Relaxed structures from a DFT study of these cases:
- MoO2Cl2 adsorbed on a full inhibitor layer of trimethoxy(propyl)silane (bound by Si(nPr)(OMe)3 + H* → SiC5H13O2* + CH4O; 2.5 per nm²) on amorphous HfO2 with 6.7 OH per nm²
- the reaction MoO2Cl2 → MoO2Cl* + Cl* at a full inhibitor layer of trimethoxy(propyl)silane (bound by Si(nPr)(OMe)3 + H* → SiC5H13O2* + CH4O; 2.5 per nm²) on amorphous HfO2 with 6.7 OH per nm²
- the reaction O-H* + MoO2Cl2 → O-MoO2Cl* + HCl at a full inhibitor layer of trimethoxy(propyl)silane (bound by Si(nPr)(OMe)3 + H* → SiC5H13O2* + CH4O; 2.5 per nm²) on amorphous HfO2 with 6.7 OH per nm²
- the reaction O-[C5H13O2Si]* + MoO2Cl2 → O-MoOCl2(O[C5H13O2Si])* at a full inhibitor layer of trimethoxy(propyl)silane (bound by Si(nPr)(OMe)3 + H* → SiC5H13O2* + CH4O; 2.5 per nm²) on amorphous HfO2 with 6.7 OH per nm²
- MoO2Cl2 adsorbed on a full inhibitor layer of trimethoxy(propyl)silane (bound by Si(nPr)(OMe)3 + H* → SiC5H13O2* + CH4O; 2.5 per nm²), less one molecule per cell, on amorphous HfO2 with 6.7 OH per nm²
- the reaction MoO2Cl2 → MoO2Cl* + Cl* at a full inhibitor layer of trimethoxy(propyl)silane (bound by Si(nPr)(OMe)3 + H* → SiC5H13O2* + CH4O; 2.5 per nm²), less one molecule per cell, on amorphous HfO2 with 6.7 OH per nm²
- the reaction O-H* + MoO2Cl2 → O-MoO2Cl* + HCl at a full inhibitor layer of trimethoxy(propyl)silane (bound by Si(nPr)(OMe)3 + H* → SiC5H13O2* + CH4O; 2.5 per nm²), less one molecule per cell, on amorphous HfO2 with 6.7 OH per nm²
- the reaction O-[C5H13O2Si]* + MoO2Cl2 → O-MoO2Cl* + [C5H13O2Si]Cl* at a full inhibitor layer of trimethoxy(propyl)silane (bound by Si(nPr)(OMe)3 + H* → SiC5H13O2* + CH4O; 2.5 per nm²), less one molecule per cell, on amorphous HfO2 with 6.7 OH per nm²

They can include metastable forms and reference structures, such as a clean host or a free molecule. Learned potentials proposed many of the starting structures, and made any amorphous part.

A slab (C15Cl2H50Hf28MoO71Si3), relaxed in r2SCAN+rVV10 with the first 49 atoms held:
170
Lattice="11.0452 0 0 -0.3012 10.8186 0 0 0 32.5" pbc="T T F"
H 3.936 6.808 6
O 4.147 7.473 6.655
H 0.503 1.544 7.021
H 2.618 3.776 7.005
O 1.034 0.885 7.479
O 1.971 3.436 7.627
H 6.892 8.544 7.691
O 1.544 9.102 7.869
O 9.528 8.735 8.066
Hf 3.057 7.979 8.209
H 4.377 10.627 8.22
O 2.018 6.307 8.3
O 4.565 9.685 8.312
O 6.901 8.257 8.61
Hf -0.088 9.996 8.559
O 10.165 4.413 8.75
Hf 2.333 1.742 8.914
O 4.261 1.958 8.916
Hf 1.026 4.792 8.981
H 6.879 6.044 8.958
O 9.872 0.572 9.287
O 6.962 5.309 9.578
O 7.571 2.533 9.751
Hf 8.725 8.243 9.782
O 1.72 0.124 9.932
Hf 5.617 9.168 10.042
O 1.548 3.061 10.13
Hf 8.717 4.309 10.109
O 3.958 7.954 10.117
Hf 5.618 2.347 10.356
O 9.403 6.454 10.389
O 10.53 9.066 10.431
O 5.564 0.263 10.567
Hf 8.797 1.012 10.78
O 7.66 9.826 10.836
O 0.983 5.385 10.872
O 5.046 4.194 10.951
O 6.887 7.56 10.973
O 9.74 2.813 11.216
Hf 6.206 5.764 11.69
O 1.466 8.172 11.661
Hf 0.733 10.249 11.7
Hf -0.152 6.857 11.828
Hf 0.517 3.438 11.92
O 7.726 4.499 11.956
O 4.279 2.079 12.061
O 6.846 1.814 12.203
Hf 3.387 7.977 12.179
O 5.192 9.052 12.168
O 9.955 0.165 12.268
O 0.98 1.474 12.34
O 4.171 6.112 12.332
O 10.29 5.027 12.579
O 2.81 10.175 12.554
Hf 5.166 0.31 12.651
Hf 4.003 4.005 12.73
Hf 7.384 8.688 12.749
O 9.41 8.102 12.764
O 2.085 3.808 13.191
O 6.784 6.863 13.484
O 6.68 10.451 13.498
Hf 7.462 3.124 13.641
O 5.73 4.208 13.609
O 0.458 9.915 13.723
O 0.387 6.86 13.887
Hf 10.796 1.074 13.996
O -0.072 3.16 14.245
O 3.017 8.106 14.229
O 8.86 1.733 14.26
O 4.401 0.287 14.536
Hf 10.202 5.151 14.558
Hf 10.161 8.598 14.719
Hf 2.273 10.093 14.708
O 8.276 4.676 14.81
H 5.745 4.963 14.816
O 7.974 8.784 14.827
O 3.172 5.124 15.013
Hf 7.92 0.133 15.139
O 1.567 1.228 15.104
O 6.565 1.856 15.143
Hf 1.857 3.351 15.213
Hf 1.925 6.799 15.367
O 9.648 10.53 15.408
O 3.843 2.82 15.509
Hf 7.389 6.753 15.451
O 9.45 6.858 15.572
O 5.812 5.423 15.732
O 0.729 5.069 15.82
O 0.968 8.571 15.834
Hf 4.978 1.298 16.22
O 6.266 7.988 16.635
O 3.08 10.413 16.646
O 6.279 10.632 16.692
Hf 4.234 4.694 16.768
H 6.173 9.636 16.804
H -0.031 1.86 17.037
H 10.13 3.418 17.025
O 3.118 6.564 17.058
H 5.576 7.552 17.152
O 2.361 3.723 17.446
O 5.316 2.991 17.493
H 9.882 5.535 17.498
H 0.045 10.16 17.468
C 10.435 2.57 17.643
O 7.846 5.91 17.733
H 3.306 7.226 17.738
H 9.53 2.057 17.978
H 6.001 3.123 18.167
C 9.201 5.964 18.226
Si 3.007 10.261 18.234
O 5.247 5.609 18.342
H 9.495 7.003 18.397
O 4.456 0.624 18.522
H 0.365 8.814 18.515
C 0.18 9.894 18.518
O 3.57 8.797 18.739
H 9.067 9.872 18.741
O 0.124 2.982 18.783
Si 1.524 3.855 18.826
H 1.51 0.911 18.931
Si 6.718 5.545 18.935
O 1.16 5.441 19.118
C 1.396 10.659 19.052
H 9.291 5.403 19.156
H 7.668 8.393 19.305
C 9.95 10.208 19.29
H 6.294 0.328 19.397
O 7.019 3.978 19.406
H 10.153 0.466 19.454
C 5.319 0.755 19.645
H 5.96 8.414 19.616
H 5.425 1.814 19.879
H 8.922 3.319 19.934
H 4.439 3.83 19.976
H 3.658 7.189 19.991
C 3.278 8.211 20.01
C 6.923 8.164 20.071
H 1.512 10.501 20.133
H 2.644 2.156 20.217
H 2.202 8.189 20.195
C 2.409 3.218 20.342
H 0.157 6.811 20.261
H 9.94 9.724 20.27
C 7.93 3.474 20.368
C 0.623 5.828 20.369
C 6.979 6.668 20.395
H 4.906 0.24 20.517
H 7.554 2.513 20.728
C 3.678 3.968 20.747
H -0.14 5.125 20.728
H 3.492 5.047 20.773
H 3.772 8.761 20.817
H 7.938 6.448 20.881
H 1.405 5.902 21.133
H 6.208 6.414 21.136
H 7.208 10.091 21.055
H 1.679 3.258 21.162
H 8.017 4.148 21.226
C 7.166 9.028 21.302
H 8.115 8.764 21.778
H 6.376 8.885 22.045
H 4.41 2.438 22.101
C 4.228 3.516 22.095
H 5.169 4.02 22.336
O 0.563 9.045 22.254
Cl 10.874 1.282 22.401
O 2.827 0.063 22.501
H 3.518 3.731 22.898
Mo 0.97 10.492 23
Cl 0.956 10.191 25.229

A slab (C15Cl2H50Hf28MoO71Si3), relaxed in r2SCAN+rVV10 with the first 49 atoms held:
170
Lattice="11.0452 0 0 -0.3012 10.8186 0 0 0 32.5" pbc="T T F"
H 3.936 6.808 6
O 4.147 7.473 6.655
H 0.503 1.544 7.021
H 2.618 3.776 7.005
O 1.034 0.885 7.479
O 1.971 3.436 7.627
H 6.892 8.544 7.691
O 1.544 9.102 7.869
O 9.528 8.735 8.066
Hf 3.057 7.979 8.209
H 4.377 10.627 8.22
O 2.018 6.307 8.3
O 4.565 9.685 8.312
O 6.901 8.257 8.61
Hf -0.088 9.996 8.559
O 10.165 4.413 8.75
Hf 2.333 1.742 8.914
O 4.261 1.958 8.916
Hf 1.026 4.792 8.981
H 6.879 6.044 8.958
O 9.872 0.572 9.287
O 6.962 5.309 9.578
O 7.571 2.533 9.751
Hf 8.725 8.243 9.782
O 1.72 0.124 9.932
Hf 5.617 9.168 10.042
O 1.548 3.061 10.13
Hf 8.717 4.309 10.109
O 3.958 7.954 10.117
Hf 5.618 2.347 10.356
O 9.403 6.454 10.389
O 10.53 9.066 10.431
O 5.564 0.263 10.567
Hf 8.797 1.012 10.78
O 7.66 9.826 10.836
O 0.983 5.385 10.872
O 5.046 4.194 10.951
O 6.887 7.56 10.973
O 9.74 2.813 11.216
Hf 6.206 5.764 11.69
O 1.466 8.172 11.661
Hf 0.733 10.249 11.7
Hf -0.152 6.857 11.828
Hf 0.517 3.438 11.92
O 7.726 4.499 11.956
O 4.279 2.079 12.061
O 6.846 1.814 12.203
Hf 3.387 7.977 12.179
O 5.192 9.052 12.168
O 9.955 0.165 12.269
O 0.98 1.473 12.34
O 4.171 6.112 12.333
O 10.289 5.027 12.578
O 2.81 10.176 12.555
Hf 5.164 0.309 12.651
Hf 4.002 4.006 12.73
Hf 7.383 8.688 12.749
O 9.409 8.102 12.765
O 2.085 3.808 13.192
O 6.784 6.863 13.484
O 6.679 10.451 13.5
Hf 7.462 3.124 13.641
O 5.729 4.207 13.609
O 0.458 9.915 13.723
O 0.388 6.86 13.885
Hf 10.794 1.074 13.995
O -0.072 3.16 14.244
O 3.018 8.106 14.229
O 8.859 1.733 14.261
O 4.401 0.28 14.54
Hf 10.202 5.151 14.556
Hf 10.161 8.598 14.718
Hf 2.271 10.091 14.711
O 8.277 4.676 14.809
H 5.747 4.961 14.815
O 7.974 8.783 14.828
O 3.174 5.123 15.013
Hf 7.919 0.132 15.14
O 1.566 1.228 15.105
O 6.564 1.857 15.146
Hf 1.858 3.35 15.213
Hf 1.926 6.798 15.364
O 9.647 10.53 15.407
O 3.844 2.818 15.507
Hf 7.392 6.752 15.451
O 9.452 6.858 15.571
O 5.815 5.42 15.731
O 0.731 5.07 15.817
O 0.968 8.569 15.833
Hf 4.976 1.297 16.221
O 6.271 7.983 16.642
O 3.065 10.417 16.653
O 6.277 10.63 16.694
Hf 4.235 4.694 16.766
H 6.173 9.634 16.806
H 10.169 3.444 17.02
H 10.974 1.846 17.058
O 3.116 6.563 17.057
H 5.585 7.544 17.16
O 2.363 3.724 17.443
H 0.066 10.234 17.445
O 5.305 2.989 17.502
H 9.898 5.604 17.472
C 10.428 2.59 17.651
O 7.854 5.9 17.728
H 3.306 7.231 17.731
H 9.495 2.13 17.988
H 5.99 3.122 18.176
C 9.206 5.951 18.23
Si 2.999 10.26 18.241
O 5.253 5.613 18.339
O 4.461 0.613 18.523
H 9.47 6.98 18.488
H 0.329 8.852 18.459
C 0.169 9.936 18.49
H 9.051 9.981 18.645
O 3.562 8.793 18.741
O 0.132 2.981 18.789
Si 1.533 3.848 18.828
Si 6.725 5.542 18.929
H 1.523 0.915 18.991
H 9.309 5.317 19.111
O 1.177 5.433 19.128
C 1.392 10.656 19.072
C 9.927 10.259 19.239
H 7.697 8.392 19.303
H 6.326 0.366 19.352
O 7.016 3.974 19.402
H 10.162 0.508 19.459
C 5.338 0.738 19.634
H 5.989 8.42 19.614
H 5.401 1.79 19.911
H 8.918 3.358 19.995
H 4.423 3.957 19.99
H 3.621 7.158 19.96
C 3.277 8.193 20.005
C 6.951 8.163 20.068
H 1.488 10.455 20.148
H 2.743 2.163 20.154
H 2.205 8.203 20.215
H 9.869 9.724 20.19
C 2.438 3.199 20.331
H 0.155 6.801 20.256
C 7.902 3.467 20.387
C 0.615 5.817 20.369
C 6.997 6.665 20.388
H 4.97 0.164 20.489
H 7.547 2.481 20.695
H 10.89 5.113 20.711
C 3.658 4.012 20.767
H 3.4 5.074 20.838
H 3.81 8.708 20.81
H 7.957 6.436 20.868
H 1.702 3.152 21.147
H 6.228 6.417 21.133
H 7.251 10.086 21.058
H 1.381 5.886 21.15
H 7.925 4.112 21.27
C 7.199 9.022 21.302
H 8.147 8.749 21.775
H 4.564 2.506 22.041
H 6.409 8.88 22.046
C 4.251 3.553 22.093
O 0.274 8.868 22.112
O 10.788 0.607 22.307
H 5.127 4.147 22.369
H 3.52 3.634 22.903
Cl 2.881 0.155 22.958
Mo 0.439 10.279 23.008
Cl -0.234 9.9 25.119

A slab (C15Cl2H50Hf28MoO71Si3), relaxed in r2SCAN+rVV10 with the first 49 atoms held:
170
Lattice="11.0452 0 0 -0.3012 10.8186 0 0 0 32.5" pbc="T T F"
H 3.936 6.808 6
O 4.147 7.473 6.655
H 0.503 1.544 7.021
H 2.618 3.776 7.005
O 1.034 0.885 7.479
O 1.971 3.436 7.627
H 6.892 8.544 7.691
O 1.544 9.102 7.869
O 9.528 8.735 8.066
Hf 3.057 7.979 8.209
H 4.377 10.627 8.22
O 2.018 6.307 8.3
O 4.565 9.685 8.312
O 6.901 8.257 8.61
Hf -0.088 9.996 8.559
O 10.165 4.413 8.75
Hf 2.333 1.742 8.914
O 4.261 1.958 8.916
Hf 1.026 4.792 8.981
H 6.879 6.044 8.958
O 9.872 0.572 9.287
O 6.962 5.309 9.578
O 7.571 2.533 9.751
Hf 8.725 8.243 9.782
O 1.72 0.124 9.932
Hf 5.617 9.168 10.042
O 1.548 3.061 10.13
Hf 8.717 4.309 10.109
O 3.958 7.954 10.117
Hf 5.618 2.347 10.356
O 9.403 6.454 10.389
O 10.53 9.066 10.431
O 5.564 0.263 10.567
Hf 8.797 1.012 10.78
O 7.66 9.826 10.836
O 0.983 5.385 10.872
O 5.046 4.194 10.951
O 6.887 7.56 10.973
O 9.74 2.813 11.216
Hf 6.206 5.764 11.69
O 1.466 8.172 11.661
Hf 0.733 10.249 11.7
Hf -0.152 6.857 11.828
Hf 0.517 3.438 11.92
O 7.726 4.499 11.956
O 4.279 2.079 12.061
O 6.846 1.814 12.203
Hf 3.387 7.977 12.179
O 5.192 9.052 12.168
O 9.954 0.164 12.27
O 0.98 1.474 12.34
O 4.172 6.112 12.332
O 10.29 5.028 12.58
O 2.809 10.175 12.556
Hf 5.164 0.309 12.652
Hf 4.004 4.005 12.73
Hf 7.384 8.689 12.748
O 9.408 8.102 12.764
O 2.086 3.806 13.191
O 6.786 6.863 13.482
O 6.68 10.451 13.498
Hf 7.462 3.123 13.642
O 5.731 4.206 13.609
O 0.457 9.915 13.723
O 0.386 6.862 13.886
Hf 10.795 1.074 13.996
O -0.072 3.159 14.243
O 3.017 8.105 14.228
O 8.86 1.732 14.262
O 4.402 0.28 14.54
Hf 10.201 5.154 14.559
Hf 10.16 8.598 14.717
Hf 2.271 10.091 14.711
O 8.277 4.675 14.814
H 5.746 4.961 14.812
O 7.974 8.784 14.827
O 3.174 5.125 15.01
Hf 7.919 0.132 15.14
O 1.569 1.226 15.1
O 6.564 1.856 15.143
Hf 1.859 3.349 15.208
Hf 1.925 6.798 15.365
Hf 7.388 6.755 15.45
O 9.647 10.529 15.41
O 3.845 2.819 15.503
O 9.45 6.859 15.574
O 5.813 5.422 15.729
O 0.731 5.066 15.815
O 0.968 8.571 15.835
Hf 4.977 1.297 16.221
O 6.255 7.991 16.624
O 3.068 10.418 16.655
O 6.278 10.632 16.694
Hf 4.235 4.693 16.762
H 6.17 9.635 16.802
H 10.36 3.28 16.907
O 3.115 6.563 17.057
H 5.563 7.555 17.137
H 0 1.652 17.172
O 2.366 3.722 17.439
O 5.309 2.99 17.494
H 0.072 10.13 17.486
C 10.51 2.485 17.644
H 9.794 5.239 17.556
O 7.837 5.932 17.732
H 3.309 7.231 17.73
H 9.521 2.129 17.948
H 9.637 6.903 18.127
H 5.999 3.125 18.163
C 9.205 5.903 18.184
Si 3.012 10.253 18.242
O 5.246 5.608 18.34
O 4.452 0.623 18.529
H 0.358 8.789 18.547
C 0.187 9.872 18.54
O 3.596 8.788 18.726
H 9.071 9.877 18.735
O 0.154 2.951 18.791
Si 1.543 3.843 18.825
Si 6.717 5.542 18.931
H 1.52 0.877 19.008
O 1.15 5.424 19.112
C 1.407 10.621 19.092
H 9.259 5.544 19.213
C 9.951 10.213 19.29
H 10.165 0.473 19.436
O 7.028 3.969 19.379
H 7.788 8.334 19.353
H 6.257 0.31 19.469
H 6.065 8.431 19.562
C 5.287 0.772 19.671
H 5.416 1.837 19.868
H 8.967 3.394 19.889
H 4.457 3.941 20.02
H 3.749 7.177 19.966
C 3.345 8.19 20
C 6.989 8.144 20.074
H 2.739 2.18 20.187
H 0.129 6.786 20.242
H 2.272 8.14 20.205
H 1.529 10.427 20.167
C 2.45 3.225 20.335
C 7.962 3.459 20.318
H 9.922 9.745 20.279
C 0.603 5.807 20.357
C 6.964 6.649 20.407
H 4.833 0.305 20.55
H 7.642 2.454 20.607
H 10.889 5.098 20.714
C 3.676 4.026 20.778
H 3.434 5.094 20.822
H 3.841 8.748 20.8
H 7.886 6.391 20.942
H 1.71 3.209 21.148
H 1.38 5.888 21.128
H 6.146 6.43 21.107
H 7.291 10.067 21.061
H 7.995 4.079 21.22
C 7.196 9.008 21.313
H 8.108 8.712 21.842
H 6.363 8.899 22.013
H 4.489 2.516 22.108
C 4.22 3.575 22.128
Cl 10.774 1.469 22.316
H 5.109 4.144 22.416
O 2.771 0.354 22.466
Cl 0.413 8.699 22.686
H 3.472 3.703 22.917
Mo 1.254 0.026 23.11
O 1.385 0.233 24.767

A slab (C15H50Hf28O69Si3), relaxed in r2SCAN+rVV10 with the first 49 atoms held:
165
Lattice="11.0452 0 0 -0.3012 10.8186 0 0 0 30" pbc="T T F"
H 3.936 6.808 6
O 4.147 7.473 6.655
H 0.503 1.544 7.021
H 2.618 3.776 7.005
O 1.034 0.885 7.479
O 1.971 3.436 7.627
H 6.892 8.544 7.691
O 1.544 9.102 7.87
O 9.528 8.735 8.066
Hf 3.057 7.979 8.209
H 4.377 10.627 8.22
O 2.018 6.307 8.3
O 4.565 9.685 8.312
O 6.901 8.257 8.61
Hf -0.088 9.996 8.559
O 10.165 4.413 8.75
Hf 2.333 1.742 8.914
O 4.261 1.958 8.916
Hf 1.026 4.792 8.981
H 6.879 6.044 8.958
O 9.872 0.572 9.287
O 6.962 5.309 9.578
O 7.571 2.533 9.751
Hf 8.725 8.243 9.782
O 1.72 0.124 9.932
Hf 5.617 9.168 10.042
O 1.548 3.061 10.13
Hf 8.717 4.309 10.109
O 3.958 7.954 10.117
Hf 5.618 2.347 10.356
O 9.403 6.454 10.389
O 10.53 9.066 10.431
O 5.564 0.263 10.567
Hf 8.797 1.012 10.78
O 7.66 9.826 10.836
O 0.983 5.385 10.872
O 5.046 4.194 10.951
O 6.887 7.56 10.973
O 9.74 2.813 11.216
Hf 6.206 5.764 11.69
O 1.466 8.172 11.661
Hf 0.733 10.249 11.7
Hf -0.152 6.857 11.828
Hf 0.517 3.438 11.92
O 7.726 4.499 11.956
O 4.279 2.079 12.061
O 6.846 1.814 12.203
Hf 3.387 7.977 12.179
O 5.192 9.052 12.168
O 9.956 0.164 12.269
O 0.98 1.473 12.337
O 4.171 6.112 12.331
O 10.291 5.028 12.582
O 2.81 10.176 12.556
Hf 5.164 0.309 12.65
Hf 4.004 4.004 12.729
Hf 7.386 8.688 12.748
O 9.41 8.103 12.765
O 2.086 3.811 13.187
O 6.786 6.865 13.483
O 6.681 10.451 13.497
Hf 7.464 3.125 13.638
O 5.732 4.211 13.606
O 0.458 9.913 13.723
O 0.385 6.864 13.89
Hf 10.797 1.073 13.993
O -0.069 3.158 14.243
O 3.01 8.106 14.23
O 8.863 1.735 14.254
O 4.405 0.281 14.54
Hf 10.202 5.153 14.562
Hf 10.161 8.601 14.723
Hf 2.271 10.096 14.713
O 8.278 4.674 14.815
H 5.745 4.965 14.809
O 7.977 8.786 14.827
O 3.167 5.129 15.01
Hf 7.925 0.135 15.135
O 1.577 1.224 15.094
O 6.57 1.861 15.143
Hf 1.859 3.353 15.206
Hf 1.918 6.803 15.37
Hf 7.39 6.754 15.45
O 9.651 10.536 15.411
O 3.848 2.824 15.495
O 9.451 6.859 15.577
O 5.809 5.426 15.725
O 0.728 5.064 15.821
O 0.962 8.576 15.847
Hf 4.982 1.303 16.214
O 6.269 7.987 16.636
O 3.074 10.416 16.654
O 6.287 10.635 16.688
Hf 4.232 4.698 16.759
H 6.18 9.64 16.802
H 0.194 1.773 17.046
H 10.104 3.155 16.976
O 3.109 6.562 17.06
H 5.58 7.552 17.152
O 2.366 3.721 17.436
O 5.301 2.996 17.494
H 9.785 5.195 17.493
C 10.545 2.393 17.627
O 7.837 5.896 17.719
H 3.322 7.236 17.721
H -0.005 10.145 17.679
H 9.737 1.742 17.973
H 5.976 3.129 18.179
C 9.207 5.826 18.162
H 9.65 6.823 18.161
Si 3.051 10.245 18.241
O 5.241 5.621 18.336
O 4.512 0.602 18.504
H 0.408 8.802 18.698
O 3.627 8.775 18.718
C 0.231 9.884 18.713
O 0.134 2.961 18.759
Si 1.525 3.846 18.813
Si 6.713 5.542 18.924
H 1.601 0.898 18.994
O 1.13 5.424 19.109
C 1.49 10.649 19.139
H 9.266 5.402 19.164
H 9.158 9.849 19.205
H 6.391 0.457 19.319
H 7.728 8.372 19.301
O 6.988 3.974 19.401
C 5.383 0.758 19.614
H 6.012 8.414 19.551
C 10.098 10.216 19.62
H 10.311 0.479 19.755
H 8.883 3.232 19.837
H 5.381 1.805 19.919
H 3.727 7.143 19.937
H 4.416 3.985 20.016
C 3.351 8.166 19.981
C 6.955 8.159 20.044
H 2.741 2.185 20.148
H 0.093 6.773 20.241
H 2.278 8.145 20.181
H 1.658 10.533 20.219
C 2.428 3.219 20.324
C 7.927 3.447 20.324
C 0.577 5.799 20.355
C 6.988 6.665 20.381
H 5.059 0.138 20.455
H 10.223 9.777 20.614
H 7.524 2.516 20.732
H 10.869 5.084 20.708
C 3.641 4.03 20.783
H 3.862 8.697 20.791
H 3.381 5.091 20.865
H 7.94 6.435 20.875
H 7.212 10.091 21.026
H 1.687 3.161 21.133
H 1.351 5.883 21.126
H 6.209 6.428 21.12
H 8.096 4.136 21.157
C 7.159 9.03 21.277
H 8.089 8.768 21.788
H 6.344 8.891 21.993
H 4.493 2.494 22.057
C 4.21 3.548 22.112
H 5.098 4.117 22.401
H 3.474 3.644 22.915

A slab (C15ClH49Hf28MoO71Si3), relaxed in r2SCAN+rVV10 with the first 49 atoms held:
168
Lattice="11.0452 0 0 -0.3012 10.8186 0 0 0 32.5" pbc="T T F"
H 3.936 6.808 6
O 4.147 7.473 6.655
H 0.503 1.544 7.021
H 2.618 3.776 7.005
O 1.034 0.885 7.479
O 1.971 3.436 7.627
H 6.892 8.544 7.691
O 1.544 9.102 7.869
O 9.528 8.735 8.066
Hf 3.057 7.979 8.209
H 4.377 10.627 8.22
O 2.018 6.307 8.3
O 4.565 9.685 8.312
O 6.901 8.257 8.61
Hf -0.088 9.996 8.559
O 10.165 4.413 8.75
Hf 2.333 1.742 8.914
O 4.261 1.958 8.916
Hf 1.026 4.792 8.981
H 6.879 6.044 8.958
O 9.872 0.572 9.287
O 6.962 5.309 9.578
O 7.571 2.533 9.751
Hf 8.725 8.243 9.782
O 1.72 0.124 9.932
Hf 5.617 9.168 10.042
O 1.548 3.061 10.13
Hf 8.717 4.309 10.109
O 3.958 7.954 10.117
Hf 5.618 2.347 10.356
O 9.403 6.454 10.389
O 10.53 9.066 10.431
O 5.564 0.263 10.567
Hf 8.797 1.012 10.78
O 7.66 9.826 10.836
O 0.983 5.385 10.872
O 5.046 4.194 10.951
O 6.887 7.56 10.973
O 9.74 2.813 11.216
Hf 6.206 5.764 11.69
O 1.466 8.172 11.661
Hf 0.733 10.249 11.7
Hf -0.152 6.857 11.828
Hf 0.517 3.438 11.92
O 7.726 4.499 11.956
O 4.279 2.079 12.061
O 6.846 1.814 12.203
Hf 3.387 7.977 12.179
O 5.192 9.052 12.168
O 9.939 0.165 12.25
O 0.979 1.462 12.323
O 4.198 6.114 12.341
O 2.823 10.172 12.529
O 10.289 5.034 12.605
Hf 5.156 0.305 12.657
Hf 7.374 8.723 12.749
Hf 4.039 4.023 12.756
O 9.395 8.091 12.762
O 2.121 3.813 13.145
O 6.741 6.87 13.465
Hf 7.437 3.085 13.648
O 6.661 10.446 13.569
O 5.723 4.147 13.738
O 0.45 9.894 13.685
O 0.393 6.86 13.915
Hf 10.755 1.056 13.961
O -0.061 3.139 14.166
O 3.032 8.134 14.228
O 8.822 1.708 14.299
O 4.363 0.365 14.517
Hf 10.204 5.086 14.597
O 8.221 4.734 14.745
Hf 10.18 8.562 14.702
Hf 2.254 10.118 14.665
O 7.947 8.713 14.826
O 3.235 5.144 15.01
O 1.549 1.21 15.061
Hf 1.912 3.28 15.119
H 5.789 4.925 15.088
Hf 7.911 0.099 15.269
O 6.599 1.783 15.329
Hf 7.454 6.666 15.331
O 9.655 10.483 15.288
Hf 1.975 6.877 15.448
O 3.832 2.801 15.544
O 9.471 6.799 15.614
O 0.867 5.074 15.692
O 0.969 8.646 15.815
O 5.876 5.445 15.958
H 5.252 9.55 16.165
Hf 4.899 1.283 16.289
O 5.827 10.246 16.511
O 3.038 10.39 16.588
H 8.409 3.109 16.826
O 10.254 4.006 16.798
Hf 4.136 4.678 16.856
O 3.451 6.756 16.912
H 9.792 1.998 17.035
O 7.004 7.794 17.098
C 9.389 2.984 17.292
O 2.117 3.847 17.263
H 0.567 0.004 17.412
O 8.108 10.554 17.418
O 5.309 3.003 17.52
Si 0.663 4.666 17.508
O 0.857 6.355 17.617
H 3.417 7.219 17.758
H 10.103 7.306 17.961
H 1.224 1.451 18.134
H 8.354 6.085 18.063
Si 2.512 10.496 18.105
Mo 7.353 9.158 18.191
C 1.1 0.371 18.3
H 0.516 8.232 18.323
H 9.281 3.035 18.374
H 5.706 3.088 18.402
C 0.058 7.248 18.382
O 3.97 0.847 18.468
O 4.428 5.244 18.818
O 2.8 9.065 18.832
H 8.057 4.623 19.007
C 8.086 5.712 19.056
O 8.58 8.616 19.212
H 10.298 0.607 19.349
H 0.159 3.116 19.343
C 0.253 4.207 19.288
H -0.009 6.93 19.424
C 0.222 0.129 19.534
H 10.293 4.58 19.512
O 6.853 6.25 19.469
H 3.564 2.553 19.565
H 10.736 9.884 19.627
C 4.013 1.568 19.701
H 8.865 6.03 19.75
Cl 5.795 9.742 19.754
Si 5.564 5.343 19.935
H 5.049 1.683 20.007
O 6.127 3.782 20.117
H 1.522 5.698 20.211
H 2.865 7.559 20.197
C 2.588 8.614 20.16
H 2.105 4.073 20.389
C 1.19 4.672 20.399
H 3.476 1.02 20.476
H 1.541 8.713 20.454
H 7.834 2.726 20.565
C 0.788 0.65 20.848
H 1.084 1.699 20.769
H 3.22 9.16 20.866
C 7.109 3.379 21.059
H 1.668 0.085 21.165
H 5.026 7.195 21.364
H 7.649 4.231 21.483
H 0.05 0.57 21.649
C 5.117 6.121 21.567
C 0.512 4.594 21.764
H 10.667 5.23 21.781
H 3.006 5.782 21.782
H 6.638 2.824 21.874
H 4.082 3.515 21.852
H 0.185 3.572 21.976
H 6.026 6.039 22.179
C 3.915 5.62 22.363
H 1.163 4.914 22.58
C 4.017 4.147 22.741
H 3.154 3.818 23.324
H 4.912 3.963 23.342
H 3.804 6.216 23.275
